Relaxed crystal structures

K4B10O15(OH)4 (C2/c), relaxed in r2SCAN:
{"group": "C2/c", "cell": {"a": 18.02, "b": 6.853, "c": 13.239, "beta": 95.2}, "sites": [["K", "8f", 0.0612, 0.1333, 0.4328], ["K", "8f", 0.2161, 0.3912, 0.347], ["H", "8f", 0.0625, 0.3429, 0.2241], ["H", "8f", 0.1685, 0.0909, 0.8451], ["B", "8f", 0.036, 0.3399, 0.8301], ["B", "8f", 0.0828, 0.1567, 0.6881], ["B", "8f", 0.1089, 0.3909, 0.9978], ["B", "8f", 0.1303, 0.1647, 0.1455], ["B", "8f", 0.2259, 0.404, 0.0993], ["O", "4e", 0, 0.5393, 0.25], ["O", "8f", 0.0191, 0.2062, 0.6299], ["O", "8f", 0.073, 0.4597, 0.9105], ["O", "8f", 0.0886, 0.2327, 0.0497], ["O", "8f", 0.0939, 0.227, 0.2332], ["O", "8f", 0.0957, 0.2189, 0.7867], ["O", "8f", 0.1361, 0.0472, 0.6457], ["O", "8f", 0.1738, 0.495, 0.0317], ["O", "8f", 0.205, 0.0119, 0.8883], ["O", "8f", 0.2089, 0.2417, 0.1504]]}

K2Hf(BO3)2 (R-3m), relaxed in r2SCAN:
{"group": "R-3m", "cell": {"a": 5.273, "c": 17.443}, "sites": [["Hf", "3a", 0, 0, 0], ["K", "6c", 0, 0, 0.2098], ["B", "6c", 0, 0, 0.4034], ["O", "18h", 0.1827, 0.3654, 0.0707]]}

K2HfB6O12 (R-3), relaxed in r2SCAN:
{"group": "R-3", "cell": {"a": 7.17, "c": 17.1}, "sites": [["Hf", "3a", 0, 0, 0], ["K", "6c", 0, 0, 0.2134], ["B", "18f", 0.2737, 0.4474, 0.0789], ["O", "18f", 0.2206, 0.2415, 0.0729], ["O", "18f", 0.4895, 0.6083, 0.0816]]}

K2Hf(BO3)2 (P-3m1), relaxed in r2SCAN:
{"group": "P-3m1", "cell": {"a": 5.303, "c": 6.262}, "sites": [["Hf", "1a", 0, 0, 0], ["K", "2d", "2/3", "1/3", 0.3301], ["B", "2d", "1/3", "2/3", 0.1856], ["O", "6i", 0.1839, 0.3678, 0.1924]]}

K2Hf(BO3)2 (P-3), relaxed in r2SCAN:
{"group": "P-3", "cell": {"a": 9.133, "c": 6.294}, "sites": [["K", "6g", 0.0144, 0.34, 0.3283], ["Hf", "1a", 0, 0, 0], ["Hf", "2d", "1/3", "2/3", 0.9542], ["B", "6g", 0.0021, 0.3357, 0.8158], ["O", "6g", 0.0027, 0.186, 0.8083], ["O", "6g", 0.1448, 0.6637, 0.1397], ["O", "6g", 0.1464, 0.4831, 0.7599]]}

KSb(BO3)2 (P-3), relaxed in r2SCAN:
{"group": "P-3", "cell": {"a": 4.855, "c": 6.861}, "sites": [["Sb", "1a", 0, 0, 0], ["K", "1b", 0, 0, 0.5], ["B", "2d", "2/3", "1/3", 0.1601], ["O", "6g", 0.3614, 0.2818, 0.1701]]}

K2Hf(BO3)2 (P21/m), relaxed in r2SCAN:
{"group": "P2_1/m", "cell": {"a": 6.321, "b": 5.307, "c": 9.019, "beta": 90.13}, "sites": [["K", "2e", 0.1649, 0.25, 0.4338], ["K", "2e", 0.818, 0.25, 0.0978], ["Hf", "2e", 0.5503, 0.25, 0.7533], ["B", "2e", 0.2972, 0.25, 0.0837], ["B", "2e", 0.6643, 0.25, 0.417], ["O", "2e", 0.3642, 0.25, 0.9393], ["O", "2e", 0.7381, 0.25, 0.561], ["O", "4f", 0.2548, 0.0263, 0.1553], ["O", "4f", 0.3642, 0.5262, 0.6564]]}
